Relaxed surfaces of ZrN2Lu (Pmma)

Miller indices refer to the conventional cell with roughly a = 4.7 Å, b = 4.7 Å, c = 14.0 Å. A slab's termination, or an adsorbate's site, needn't be the most stable one. Unless it was free, the lattice is the bulk crystal's, which may come from another functional.

A (001) slab (6 Lu, 12 N and 6 Zr atoms), relaxed in r2SCAN:
24
Lattice="4.6476 0 0 0 4.6497 0 0 0 26.8551" pbc="T T F"
N 0 1.162 7.653
Lu 2.324 1.162 7.676
Lu 0 3.487 7.689
N 2.324 3.487 7.742
Lu 0 1.162 9.975
N 2.324 1.162 9.964
N 0 3.487 9.952
Zr 2.324 3.487 10
N 0 1.162 12.281
Zr 2.324 1.162 12.316
Zr 0 3.487 12.276
N 2.324 3.487 12.28
Zr 2.324 3.487 14.539
Zr 0 1.162 14.579
N 2.324 1.162 14.576
N 0 3.487 14.574
N 0 1.162 16.903
Zr 2.324 1.162 16.855
Lu 0 3.487 16.88
N 2.324 3.487 16.891
N 2.324 1.162 19.113
Lu 0 1.162 19.166
N 0 3.487 19.202
Lu 2.324 3.487 19.18

A (001) slab with H added as an adsorbate (1 H, 12 Lu, 24 N and 12 Zr atoms), relaxed in r2SCAN with the first 24 atoms held:
49
Lattice="4.6476 4.6497 0 -4.6476 4.6497 0 0 0 26.8551" pbc="T T F"
N 0 1.162 6.403
Lu 0 3.487 6.439
Lu -2.324 5.812 6.426
N 0 5.812 6.403
Lu 2.324 5.812 6.426
Lu 0 8.137 6.439
N -2.324 3.487 6.492
N 2.324 3.487 6.492
Lu 0 1.162 8.725
Zr -2.324 3.487 8.75
N 0 3.487 8.702
Zr 2.324 3.487 8.75
N -2.324 5.812 8.714
Lu 0 5.812 8.725
N 2.324 5.812 8.714
N 0 8.137 8.702
N 0 1.162 11.031
N -2.324 3.487 11.03
Zr 0 3.487 11.026
N 2.324 3.487 11.03
N 0 5.812 11.031
Zr 0 8.137 11.026
Zr -2.324 5.812 11.066
Zr 2.324 5.812 11.066
Zr 0 1.162 13.304
Zr -2.324 3.487 13.286
N -0.006 3.487 13.33
Zr 2.324 3.487 13.27
Zr 0 5.812 13.304
N 0.006 8.137 13.33
N -2.324 5.808 13.358
N 2.324 5.816 13.358
N 2.324 3.487 15.549
N -2.324 3.487 15.618
Zr -2.324 5.846 15.642
Zr 2.324 5.778 15.642
N 0 1.162 15.661
Lu 0.017 3.487 15.663
N 0 5.812 15.661
Lu -0.017 8.137 15.663
N -2.324 5.805 17.804
N 2.324 5.819 17.804
Lu -2.324 3.487 17.945
N -0.02 3.487 17.921
N 0.02 8.137 17.921
Lu 0 1.162 17.977
Lu 0 5.812 17.977
Lu 2.324 3.487 18.25
H 2.324 3.487 20.237
